Relaxed structures from a DFT study of Zr on Si's site at the single Shockley stacking fault (3,1) on (0001) in SiC (P63mc); 4H polytype

They can include metastable forms, forms that only their symmetry keeps from distorting, and reference structures, such as a clean host or a free molecule. Many lattices were held, and may come from another functional. Learned potentials proposed many of the starting structures, and made any amorphous part.

A periodic cell with the fault and a point defect at one site (144 C, 143 Si and 1 Zr atoms), relaxed in r2SCAN:
288
Lattice="9.2277 -5.3276 0 0 10.6552 0 -1.538 -0.8879 30.2142" pbc="T T T"
Si 4.614 -2.664 0.007
Si 7.69 -2.664 0.008
Si 0.001 0 0.007
Si 3.076 -0.001 0.006
Si 6.152 -0.001 0.006
Si 1.538 2.664 0.006
Si 4.614 2.664 0.006
Si 7.691 2.664 0.006
Si 0 5.327 0.007
Si 3.076 5.328 0.006
Si 6.153 5.328 0.006
Si 1.538 7.991 0.008
C 4.615 -2.664 1.899
C 7.691 -2.664 1.9
C 0.001 0 1.899
C 3.077 0 1.898
C 6.153 0 1.899
C 1.539 2.664 1.898
C 4.615 2.664 1.898
C 7.691 2.664 1.899
C 0.001 5.328 1.899
C 3.077 5.328 1.899
C 6.153 5.328 1.898
C 1.539 7.991 1.9
Si 7.691 -4.44 2.521
Si 3.077 -1.776 2.521
Si 6.153 -1.776 2.521
Si 1.539 0.888 2.521
Si 4.615 0.888 2.52
Si 7.691 0.888 2.521
Si 0.001 3.552 2.521
Si 3.077 3.552 2.52
Si 6.153 3.552 2.521
Si 1.539 6.216 2.521
Si 4.615 6.216 2.521
Si 0.001 8.879 2.521
C 7.691 -4.44 4.407
C 3.077 -1.776 4.407
C 6.153 -1.776 4.407
C 1.539 0.888 4.407
C 4.615 0.888 4.407
C 7.691 0.888 4.407
C 0.001 3.552 4.407
C 3.077 3.552 4.407
C 6.153 3.552 4.407
C 1.539 6.216 4.407
C 4.615 6.216 4.407
C 0.001 8.879 4.407
Si 6.153 -3.552 5.037
Si 1.539 -0.888 5.037
Si 4.615 -0.888 5.036
Si 7.691 -0.888 5.037
Si 0.001 1.776 5.036
Si 3.077 1.776 5.036
Si 6.153 1.776 5.036
Si 1.539 4.44 5.036
Si 4.615 4.44 5.036
Si 7.691 4.44 5.036
Si 0.001 7.103 5.037
Si 3.077 7.104 5.036
C 6.152 -3.552 6.929
C 1.538 -0.888 6.929
C 4.614 -0.888 6.928
C 7.691 -0.888 6.929
C 0.001 1.776 6.928
C 3.076 1.776 6.928
C 6.152 1.776 6.928
C 1.539 4.439 6.928
C 4.614 4.439 6.928
C 7.69 4.439 6.928
C 0.001 7.103 6.929
C 3.076 7.104 6.928
Si 7.69 -4.44 7.551
Si 3.077 -1.776 7.551
Si 6.152 -1.776 7.551
Si 1.538 0.888 7.551
Si 4.614 0.888 7.551
Si 7.69 0.888 7.551
Si 0.001 3.551 7.551
Si 3.076 3.551 7.551
Si 6.152 3.551 7.551
Si 1.539 6.215 7.551
Si 4.614 6.215 7.551
Si 0 8.88 7.551
C 7.691 -4.44 9.437
C 3.077 -1.775 9.437
C 6.153 -1.775 9.437
C 1.539 0.888 9.438
C 4.614 0.888 9.438
C 7.69 0.888 9.437
C 0.001 3.552 9.437
C 3.076 3.551 9.438
C 6.152 3.551 9.437
C 1.539 6.216 9.437
C 4.614 6.215 9.437
C 0 8.88 9.437
Si 4.615 -2.663 10.065
Si 7.691 -2.664 10.066
Si 0.002 0.001 10.067
Si 3.077 0.001 10.068
Si 6.152 0.001 10.067
Si 1.539 2.664 10.068
Si 4.614 2.664 10.068
Si 7.69 2.664 10.065
Si 0.001 5.328 10.066
Si 3.077 5.327 10.067
Si 6.152 5.328 10.065
Si 1.539 7.992 10.065
C 4.615 -2.663 11.957
C 7.692 -2.664 11.957
C 0.003 0.002 11.961
C 3.077 0.001 11.962
C 6.151 0.001 11.961
C 1.54 2.664 11.962
C 4.614 2.664 11.961
C 7.69 2.664 11.957
C 0.002 5.328 11.957
C 3.077 5.326 11.961
C 6.152 5.328 11.957
C 1.539 7.993 11.957
Si 7.69 -4.44 12.579
Si 3.077 -1.776 12.581
Si 6.154 -1.776 12.579
Si 1.541 0.89 12.587
Si 4.613 0.89 12.587
Si 7.692 0.887 12.579
Si 3.077 3.55 12.587
Si 0.001 3.552 12.581
Si 6.153 3.552 12.581
Si 1.539 6.217 12.579
Si 4.615 6.217 12.579
Si 0 8.879 12.579
C 7.688 -4.441 14.464
C 3.077 -1.775 14.467
C 6.157 -1.777 14.464
C 1.541 0.89 14.48
C 4.613 0.889 14.48
C 7.694 0.886 14.464
C 3.077 3.55 14.48
C 0.002 3.552 14.468
C 6.153 3.552 14.467
C 1.54 6.22 14.464
C 4.615 6.22 14.464
C -0.002 8.879 14.464
Si 6.153 -3.552 15.091
Si 1.534 -0.893 15.089
Si 4.621 -0.893 15.088
Si 7.692 -0.888 15.094
Si -0.006 1.774 15.089
Si 3.077 1.776 15.12
Si 6.161 1.774 15.088
Si 1.538 4.448 15.088
Si 4.617 4.448 15.088
Si 7.69 4.44 15.094
Si 0.001 7.104 15.091
Si 3.077 7.105 15.094
C 6.152 -3.552 16.977
C 1.526 -0.9 16.968
C 4.627 -0.9 16.968
C 7.691 -0.888 16.984
C -0.016 1.771 16.968
C 3.077 1.776 17.046
C 6.169 1.771 16.968
C 7.69 4.44 16.984
C 1.535 4.457 16.968
C 4.619 4.456 16.968
C 0.001 7.104 16.977
C 3.076 7.104 16.984
Si 4.618 -2.673 17.616
Si 7.68 -2.663 17.616
Si 3.076 -0.058 17.594
Si 0.001 0 17.611
Si 6.152 0 17.611
Si 1.489 2.693 17.594
Si 4.665 2.692 17.593
Si 7.7 2.665 17.616
Si -0.005 5.335 17.616
Si 3.077 5.327 17.611
Si 6.158 5.335 17.616
Si 1.535 7.982 17.616
C 3.075 -0.238 19.435
C 1.333 2.781 19.434
C 4.819 2.782 19.434
C 4.625 -2.704 19.511
C 7.649 -2.655 19.511
C 0.009 0.005 19.51
C 6.142 0.005 19.509
C 7.73 2.674 19.511
C 3.076 5.316 19.51
C -0.029 5.357 19.511
C 6.181 5.357 19.512
C 1.526 7.951 19.511
Si 6.151 -3.552 20.149
Si 1.525 -0.942 20.138
Si 4.626 -0.942 20.138
Si 7.681 -0.884 20.141
Si -0.052 1.791 20.138
Zr 3.076 1.775 20.066
Si 6.204 1.791 20.138
Si 7.698 4.444 20.141
Si 1.498 4.476 20.138
Si 4.654 4.476 20.138
Si 0 7.103 20.149
Si 3.075 7.093 20.141
C 6.151 -3.553 22.044
C 1.538 -0.894 22.038
C 4.613 -0.894 22.038
C 7.688 -0.888 22.038
C -0.005 1.778 22.038
C 6.155 1.778 22.038
C 1.533 4.441 22.038
C 4.618 4.44 22.038
C 7.691 4.44 22.038
C 0 7.102 22.044
C 3.075 7.101 22.038
C 3.075 1.775 22.197
Si 4.613 -2.668 22.669
Si 7.686 -2.662 22.669
Si 0 -0.001 22.662
Si 3.076 -0.014 22.694
Si 6.151 -0.001 22.662
Si 1.526 2.669 22.694
Si 4.625 2.669 22.695
Si 7.692 2.665 22.669
Si -0.004 5.328 22.669
Si 3.075 5.326 22.662
Si 6.155 5.328 22.669
Si 1.538 7.987 22.669
C 4.612 -2.667 24.556
C 7.688 -2.662 24.556
C 0.001 0 24.552
C 3.076 -0.016 24.577
C 6.15 0 24.552
C 1.524 2.671 24.577
C 4.627 2.671 24.577
C 7.691 2.666 24.556
C -0.003 5.327 24.556
C 3.076 5.325 24.552
C 6.154 5.327 24.556
C 1.539 7.988 24.556
Si 7.691 -4.439 25.186
Si 3.076 -1.785 25.197
Si 6.149 -1.776 25.185
Si 1.537 0.887 25.191
Si 4.614 0.887 25.191
Si 7.688 0.889 25.186
Si -0.007 3.555 25.197
Si 3.076 3.552 25.191
Si 6.159 3.555 25.197
Si 1.537 6.213 25.186
Si 4.614 6.213 25.185
Si 0.002 8.879 25.185
C 7.691 -4.439 27.08
C 3.076 -1.781 27.087
C 6.15 -1.776 27.08
C 1.538 0.887 27.083
C 4.614 0.887 27.083
C 7.689 0.889 27.08
C -0.004 3.554 27.087
C 3.076 3.552 27.083
C 6.156 3.554 27.087
C 1.538 6.214 27.08
C 4.614 6.213 27.08
C 0.002 8.879 27.08
Si 4.614 -2.666 27.705
Si 7.688 -2.663 27.705
Si 0.001 0 27.704
Si 3.076 -0.002 27.705
Si 6.152 0 27.704
Si 1.537 2.664 27.705
Si 4.615 2.664 27.704
Si 7.692 2.664 27.705
Si -0.001 5.328 27.705
Si 3.076 5.327 27.704
Si 6.154 5.328 27.705
Si 1.538 7.989 27.705
C 4.615 -2.665 29.591
C 7.689 -2.664 29.591
C 0 0 29.591
C 3.076 -0.001 29.591
C 6.152 -0.001 29.591
C 1.538 2.664 29.591
C 4.615 2.664 29.591
C 7.691 2.663 29.592
C 0 5.328 29.592
C 3.076 5.327 29.591
C 6.153 5.328 29.592
C 1.538 7.99 29.591

A periodic cell with the fault and a point defect at one site (144 C, 143 Si and 1 Zr atoms), relaxed in r2SCAN:
288
Lattice="9.2277 -5.3276 0 0 10.6552 0 -1.538 -0.8879 30.2142" pbc="T T T"
C 3.279 -0.116 1.812
C 1.539 2.899 1.812
C 9.025 5.211 1.813
C 4.642 -2.692 1.891
C 7.698 -2.667 1.887
C 6.191 -0.009 1.891
C 7.664 2.636 1.891
C 4.607 2.66 1.887
C 6.114 5.319 1.891
C -0.011 5.366 1.891
C 3.088 5.366 1.892
C 1.539 8.001 1.887
Zr 1.539 0.889 2.446
Si 7.639 -4.451 2.512
Si 3.113 -1.814 2.512
Si 6.16 -1.779 2.516
Si 4.665 0.876 2.512
Si 7.69 0.889 2.523
Si 6.146 3.548 2.516
Si -0.014 3.603 2.512
Si 3.092 3.603 2.512
Si 1.539 6.224 2.516
Si 4.615 6.216 2.524
Si -0.035 8.842 2.512
C 7.687 -4.44 4.407
C 3.077 -1.777 4.407
C 6.153 -1.776 4.407
C 4.616 0.888 4.407
C 7.69 0.888 4.412
C -0.001 3.554 4.407
C 3.077 3.554 4.407
C 6.151 3.551 4.407
C 1.538 6.217 4.407
C 4.614 6.216 4.412
C -0.001 8.878 4.407
C 1.538 0.888 4.583
Si 6.15 -3.551 5.043
Si 4.615 -0.888 5.041
Si 7.689 -0.886 5.043
Si 6.154 1.776 5.043
Si 1.538 4.441 5.041
Si 4.615 4.442 5.043
Si 7.689 4.439 5.041
Si -0.001 7.102 5.043
Si 3.077 7.102 5.043
Si 1.538 -0.9 5.071
Si -0.011 1.782 5.071
Si 3.087 1.782 5.071
C 6.149 -3.551 6.937
C 4.611 -0.887 6.937
C 7.687 -0.887 6.937
C 6.153 1.777 6.937
C 1.537 4.438 6.937
C 4.615 4.441 6.937
C 7.691 4.441 6.937
C -0.001 7.101 6.937
C 3.076 7.102 6.937
C 1.537 -0.905 6.96
C -0.015 1.784 6.96
C 3.09 1.785 6.96
Si 7.684 -4.439 7.569
Si 3.077 -1.781 7.569
Si 6.15 -1.775 7.561
Si 1.537 0.888 7.556
Si 4.619 0.889 7.569
Si 7.689 0.888 7.561
Si -0.004 3.556 7.569
Si 3.079 3.556 7.569
Si 6.152 3.552 7.561
Si 1.538 6.214 7.561
Si 4.613 6.216 7.561
Si -0.002 8.874 7.569
C 6.152 -1.776 9.448
C 1.537 0.888 9.448
C 7.689 0.888 9.449
C 6.151 3.552 9.448
C 1.537 6.216 9.448
C 4.613 6.216 9.449
C 7.686 -4.441 9.454
C 3.078 -1.778 9.454
C 4.616 0.886 9.454
C -0.001 3.555 9.453
C 3.076 3.555 9.454
C -0.003 8.878 9.454
Si 4.615 -2.664 10.081
Si 7.689 -2.663 10.08
Si -0.001 0 10.079
Si 3.075 0 10.079
Si 6.153 -0.001 10.081
Si 1.538 2.664 10.079
Si 4.614 2.664 10.08
Si 7.688 2.663 10.081
Si 0 5.33 10.081
Si 3.075 5.33 10.081
Si 6.15 5.327 10.081
Si 1.537 7.991 10.08
C 4.614 -2.664 11.973
C 7.689 -2.663 11.973
C 0 0 11.972
C 3.076 0 11.972
C 6.152 0 11.973
C 1.538 2.664 11.972
C 4.614 2.664 11.972
C 7.689 2.664 11.973
C 0 5.329 11.973
C 3.076 5.329 11.973
C 6.151 5.327 11.973
C 1.538 7.992 11.973
Si 7.689 -4.439 12.595
Si 3.076 -1.776 12.595
Si 6.152 -1.776 12.596
Si 1.538 0.888 12.594
Si 4.614 0.888 12.595
Si 7.689 0.888 12.596
Si 0 3.552 12.595
Si 3.076 3.552 12.595
Si 6.151 3.552 12.596
Si 1.538 6.216 12.596
Si 4.614 6.216 12.596
Si -0.001 8.88 12.595
C 7.69 -4.439 14.482
C 3.076 -1.776 14.482
C 6.152 -1.776 14.483
C 1.538 0.888 14.482
C 4.614 0.888 14.482
C 7.69 0.888 14.483
C 0 3.552 14.482
C 3.076 3.552 14.482
C 6.152 3.552 14.483
C 1.538 6.216 14.483
C 4.614 6.216 14.483
C 0 8.879 14.482
Si 6.152 -3.551 15.107
Si 1.538 -0.887 15.106
Si 4.614 -0.888 15.106
Si 7.69 -0.888 15.106
Si 0 1.776 15.106
Si 3.076 1.776 15.106
Si 6.152 1.776 15.106
Si 1.538 4.44 15.106
Si 4.614 4.44 15.106
Si 7.69 4.44 15.106
Si 0 7.104 15.107
Si 3.076 7.104 15.107
C 6.152 -3.551 16.993
C 1.538 -0.888 16.993
C 4.614 -0.888 16.993
C 7.69 -0.887 16.993
C 0 1.776 16.993
C 3.076 1.776 16.993
C 6.152 1.776 16.993
C 1.538 4.44 16.993
C 4.614 4.44 16.993
C 7.69 4.44 16.993
C 0 7.104 16.993
C 3.076 7.104 16.993
Si 4.614 -2.663 17.622
Si 7.69 -2.663 17.622
Si 0 0.001 17.622
Si 3.076 0 17.622
Si 6.152 0 17.622
Si 1.538 2.664 17.622
Si 4.614 2.664 17.622
Si 7.69 2.664 17.622
Si 0 5.328 17.622
Si 3.076 5.328 17.622
Si 6.152 5.328 17.622
Si 1.538 7.992 17.622
C 4.614 -2.664 19.514
C 7.69 -2.664 19.513
C 0 0 19.514
C 3.076 0 19.513
C 6.152 0 19.513
C 1.538 2.664 19.513
C 4.614 2.664 19.513
C 7.69 2.664 19.513
C 0 5.328 19.514
C 3.076 5.328 19.513
C 6.152 5.328 19.513
C 1.538 7.992 19.513
Si 6.152 -3.552 20.141
Si 1.538 -0.888 20.141
Si 4.613 -0.887 20.141
Si 7.69 -0.888 20.141
Si 0 1.776 20.141
Si 3.076 1.776 20.141
Si 6.152 1.776 20.141
Si 1.538 4.439 20.141
Si 4.614 4.44 20.141
Si 7.69 4.44 20.141
Si 0 7.104 20.141
Si 3.075 7.104 20.141
C 6.151 -3.552 22.033
C 1.537 -0.888 22.033
C 4.613 -0.888 22.032
C 7.689 -0.889 22.032
C 0 1.775 22.033
C 3.076 1.776 22.032
C 6.152 1.776 22.032
C 1.538 4.439 22.032
C 4.614 4.44 22.032
C 7.69 4.44 22.034
C 0 7.103 22.033
C 3.075 7.104 22.032
Si 4.613 -2.664 22.654
Si 7.689 -2.665 22.656
Si 0 0 22.657
Si 3.075 0.001 22.656
Si 6.151 0 22.654
Si 1.538 2.663 22.656
Si 4.614 2.664 22.654
Si 7.69 2.664 22.656
Si 0 5.327 22.654
Si 3.076 5.327 22.654
Si 6.152 5.328 22.656
Si 1.537 7.992 22.656
C 4.613 -2.663 24.539
C 7.689 -2.665 24.544
C 0 0 24.544
C 3.075 0.001 24.543
C 6.152 0 24.539
C 1.538 2.663 24.544
C 4.615 2.664 24.539
C 7.691 2.664 24.543
C 0 5.326 24.539
C 3.076 5.328 24.539
C 6.153 5.328 24.544
C 1.537 7.992 24.543
Si 7.692 -4.441 25.176
Si 3.076 -1.776 25.171
Si 6.15 -1.775 25.168
Si 1.536 0.887 25.176
Si 4.616 0.89 25.168
Si 7.691 0.886 25.168
Si 0 3.552 25.171
Si 3.078 3.552 25.168
Si 6.152 3.552 25.171
Si 1.538 6.214 25.168
Si 4.612 6.217 25.168
Si 0 8.882 25.176
C 7.692 -4.44 27.074
C 3.076 -1.775 27.063
C 6.148 -1.774 27.059
C 1.537 0.887 27.074
C 4.618 0.891 27.058
C 7.692 0.884 27.059
C 0.001 3.552 27.062
C 3.081 3.553 27.059
C 6.153 3.552 27.063
C 1.538 6.211 27.058
C 4.611 6.219 27.059
C 0.001 8.882 27.074
Si 4.613 -2.663 27.687
Si 7.685 -2.658 27.681
Si 0.001 0 27.712
Si 3.084 0.003 27.681
Si 6.153 0 27.684
Si 1.545 2.669 27.681
Si 4.616 2.665 27.687
Si 7.689 2.657 27.681
Si 0.001 5.326 27.687
Si 3.077 5.328 27.684
Si 6.145 5.33 27.681
Si 1.54 7.984 27.681
C 4.615 -2.663 29.577
C 7.678 -2.651 29.56
C 0.001 0.001 29.635
C 3.093 0.006 29.56
C 6.153 0.001 29.57
C 7.687 2.648 29.56
C 1.552 2.676 29.56
C 4.616 2.665 29.577
C 0.001 5.328 29.577
C 3.077 5.328 29.57
C 6.137 5.333 29.56
C 1.543 7.975 29.56
Si 6.153 -3.551 30.203
Si 1.588 -0.916 30.185
Si 4.624 -0.888 30.209
Si 7.687 -0.879 30.209
Si 0.001 1.833 30.185
Si 3.077 1.777 30.203
Si 6.148 1.769 30.209
Si 1.543 4.449 30.209
Si 4.606 4.439 30.209
Si 7.641 4.412 30.185
Si 0.001 7.104 30.203
Si 3.083 7.097 30.209

A periodic cell with the fault and a point defect at one site (144 C, 143 Si and 1 Zr atoms), relaxed in r2SCAN:
288
Lattice="9.2277 -5.3276 0 0 10.6552 0 -1.538 -0.8879 30.2142" pbc="T T T"
Si 4.606 -2.658 -0.001
Zr 0.001 0.001 -0.001
Si 6.153 0.001 0
Si 4.624 2.67 -0.001
Si 0.001 5.318 -0.001
Si 3.077 5.329 0
C 4.613 -2.662 1.896
C 7.687 -2.664 1.897
C 3.079 0.005 1.897
C 6.153 0.001 1.898
C 1.543 2.664 1.897
C 4.617 2.666 1.896
C 7.693 2.661 1.897
C 0.001 5.326 1.896
C 3.077 5.328 1.898
C 6.151 5.332 1.897
C 1.536 7.989 1.897
C 0.001 0.001 2.105
Si 3.076 -1.774 2.52
Si 6.149 -1.774 2.525
Si 4.618 0.891 2.525
Si 7.692 0.885 2.525
Si 0.001 3.551 2.519
Si 3.081 3.554 2.525
Si 6.154 3.553 2.52
Si 1.538 6.212 2.525
Si 4.612 6.219 2.525
Si 7.673 -4.429 2.569
Si 1.557 0.899 2.569
Si 0.001 8.859 2.569
C 7.674 -4.43 4.447
C 3.074 -1.774 4.41
C 6.149 -1.774 4.414
C 1.555 0.898 4.447
C 4.617 0.891 4.414
C 7.691 0.885 4.414
C 0.001 3.55 4.41
C 3.08 3.553 4.414
C 6.154 3.554 4.411
C 1.537 6.213 4.414
C 4.612 6.219 4.414
C 0 8.861 4.447
Si 4.613 -0.885 5.043
Si 7.689 -0.89 5.043
Si 6.155 1.777 5.043
Si 1.54 4.438 5.043
Si 4.616 4.443 5.043
Si 3.074 7.104 5.043
Si 6.142 -3.545 5.06
Si 1.54 -0.888 5.054
Si 0.001 1.779 5.054
Si 3.087 1.782 5.06
Si 7.688 4.439 5.054
Si 0 7.092 5.06
C 6.146 -3.548 6.948
C 1.539 -0.888 6.945
C 4.613 -0.886 6.937
C 7.689 -0.889 6.937
C 0 1.777 6.944
C 3.082 1.78 6.948
C 6.154 1.776 6.938
C 1.539 4.438 6.938
C 4.615 4.442 6.938
C 7.689 4.439 6.945
C 0 7.097 6.948
C 3.074 7.104 6.937
Si 7.687 -4.438 7.564
Si 3.076 -1.776 7.563
Si 6.15 -1.773 7.564
Si 1.54 0.889 7.564
Si 4.617 0.889 7.564
Si 7.689 0.885 7.564
Si 0 3.552 7.563
Si 3.078 3.554 7.564
Si 6.151 3.552 7.563
Si 1.539 6.213 7.564
Si 4.611 6.217 7.564
Si 0 8.877 7.564
C 7.689 -4.439 9.449
C 3.076 -1.776 9.449
C 6.151 -1.774 9.45
C 1.538 0.889 9.449
C 4.615 0.888 9.45
C 7.689 0.887 9.45
C 0 3.553 9.449
C 3.076 3.553 9.45
C 6.151 3.552 9.449
C 1.539 6.215 9.45
C 4.612 6.216 9.45
C 0 8.879 9.45
Si 4.614 -2.663 10.079
Si 7.69 -2.663 10.078
Si 0 0 10.078
Si 3.076 0 10.078
Si 6.152 0 10.08
Si 1.538 2.665 10.078
Si 4.613 2.664 10.079
Si 7.689 2.664 10.078
Si 0 5.328 10.079
Si 3.076 5.328 10.08
Si 6.151 5.328 10.078
Si 1.538 7.991 10.078
C 4.614 -2.664 11.97
C 7.69 -2.663 11.97
C 0 0 11.97
C 3.076 0 11.97
C 6.152 0 11.971
C 1.538 2.664 11.97
C 4.613 2.664 11.971
C 7.689 2.664 11.97
C 0 5.328 11.97
C 3.076 5.328 11.972
C 6.152 5.328 11.97
C 1.538 7.992 11.97
Si 7.69 -4.439 12.592
Si 3.076 -1.776 12.592
Si 6.152 -1.776 12.593
Si 1.538 0.888 12.592
Si 4.614 0.888 12.593
Si 7.69 0.888 12.593
Si 0 3.552 12.592
Si 3.076 3.552 12.593
Si 6.152 3.552 12.593
Si 1.538 6.216 12.593
Si 4.614 6.216 12.593
Si 0 8.88 12.592
C 7.69 -4.439 14.479
C 3.076 -1.775 14.479
C 6.153 -1.776 14.479
C 1.538 0.888 14.479
C 4.614 0.888 14.479
C 7.69 0.889 14.479
C 0.001 3.552 14.479
C 3.076 3.552 14.479
C 6.152 3.552 14.479
C 1.538 6.216 14.479
C 4.615 6.216 14.479
C 0 8.88 14.479
Si 6.152 -3.552 15.103
Si 1.538 -0.887 15.103
Si 4.615 -0.888 15.103
Si 7.69 -0.887 15.103
Si 0 1.776 15.102
Si 3.076 1.776 15.103
Si 6.152 1.776 15.103
Si 1.538 4.44 15.103
Si 4.614 4.44 15.103
Si 7.69 4.44 15.103
Si 0.001 7.104 15.103
Si 3.076 7.104 15.103
C 6.153 -3.552 16.989
C 1.538 -0.888 16.989
C 4.615 -0.888 16.989
C 7.691 -0.888 16.989
C 0.001 1.776 16.989
C 3.077 1.776 16.989
C 6.153 1.776 16.989
C 1.539 4.44 16.989
C 4.615 4.44 16.989
C 7.69 4.44 16.989
C 0.001 7.104 16.989
C 3.077 7.104 16.989
Si 4.615 -2.664 17.617
Si 7.691 -2.663 17.618
Si 0 0 17.618
Si 3.076 0 17.617
Si 6.153 0.001 17.617
Si 1.538 2.664 17.617
Si 4.615 2.664 17.618
Si 7.69 2.664 17.618
Si 0.001 5.328 17.617
Si 3.077 5.328 17.617
Si 6.152 5.328 17.618
Si 1.539 7.992 17.618
C 4.615 -2.664 19.508
C 7.69 -2.664 19.509
C 0 0 19.509
C 3.076 0 19.508
C 6.153 0 19.508
C 1.538 2.663 19.508
C 4.615 2.664 19.509
C 7.69 2.664 19.509
C 0 5.328 19.508
C 3.077 5.328 19.508
C 6.153 5.327 19.509
C 1.538 7.992 19.509
Si 6.152 -3.552 20.137
Si 1.538 -0.888 20.137
Si 4.614 -0.888 20.133
Si 7.69 -0.888 20.136
Si 0 1.776 20.137
Si 3.077 1.776 20.136
Si 6.152 1.776 20.137
Si 1.539 4.44 20.133
Si 4.614 4.44 20.137
Si 7.69 4.44 20.138
Si 0.001 7.104 20.137
Si 3.076 7.104 20.136
C 6.152 -3.552 22.029
C 1.538 -0.888 22.029
C 4.614 -0.888 22.022
C 7.69 -0.888 22.027
C 0 1.776 22.029
C 3.076 1.776 22.027
C 6.152 1.776 22.029
C 1.538 4.44 22.022
C 4.614 4.44 22.029
C 7.69 4.44 22.03
C 0 7.103 22.029
C 3.076 7.104 22.027
Si 4.614 -2.661 22.648
Si 3.079 0 22.648
Si 6.15 -0.002 22.648
Si 1.539 2.667 22.648
Si 0.002 5.326 22.648
Si 3.074 5.328 22.648
Si 7.69 -2.664 22.652
Si 0 0 22.652
Si 4.614 2.664 22.652
Si 7.69 2.663 22.652
Si 6.152 5.328 22.652
Si 1.538 7.992 22.652
C 4.612 -2.659 24.532
C 7.69 -2.664 24.539
C 0.003 0.002 24.54
C 3.081 0 24.532
C 6.149 -0.004 24.532
C 1.541 2.669 24.532
C 4.614 2.664 24.539
C 7.69 2.661 24.54
C 0.003 5.324 24.532
C 3.071 5.328 24.532
C 6.15 5.33 24.54
C 1.538 7.992 24.539
Si 7.69 -4.438 25.169
Si 3.075 -1.773 25.168
Si 6.151 -1.778 25.169
Si 1.549 0.895 25.155
Si 4.617 0.889 25.168
Si 7.69 0.876 25.155
Si 0.002 3.55 25.169
Si 3.078 3.555 25.168
Si 6.152 3.552 25.169
Si 1.535 6.216 25.168
Si 4.603 6.222 25.155
Si 0.001 8.88 25.168
C 1.563 0.903 27.034
C 7.69 0.861 27.035
C 4.59 6.23 27.035
C 7.69 -4.441 27.066
C 3.071 -1.769 27.064
C 6.15 -1.783 27.064
C 4.622 0.89 27.064
C 0.004 3.545 27.064
C 3.082 3.559 27.064
C 6.154 3.554 27.066
C 1.531 6.218 27.064
C -0.001 8.881 27.065
Si 4.605 -2.658 27.687
Si 7.691 -2.667 27.692
Si 0.034 0.02 27.657
Si 3.086 0.007 27.687
Si 6.153 -0.01 27.687
Si 7.691 2.626 27.657
Si 1.549 2.669 27.687
Si 4.618 2.666 27.692
Si 0 5.318 27.687
Si 3.068 5.335 27.687
Si 6.119 5.348 27.658
Si 1.536 7.994 27.692
C 0.181 0.105 29.506
C 7.691 2.457 29.507
C 5.973 5.432 29.507
C 7.691 -2.672 29.584
C 4.588 -2.638 29.579
C 3.111 0.012 29.579
C 6.145 -0.035 29.579
C 1.566 2.689 29.579
C 4.623 2.669 29.584
C 0.009 5.293 29.579
C 3.042 5.34 29.579
C 1.531 7.997 29.584
Si 6.116 -3.52 30.207
Si 1.584 -0.87 30.207
Si 6.145 1.729 30.207
Si 0.039 1.808 30.207
Si 4.569 4.457 30.207
Si 0.009 7.057 30.207
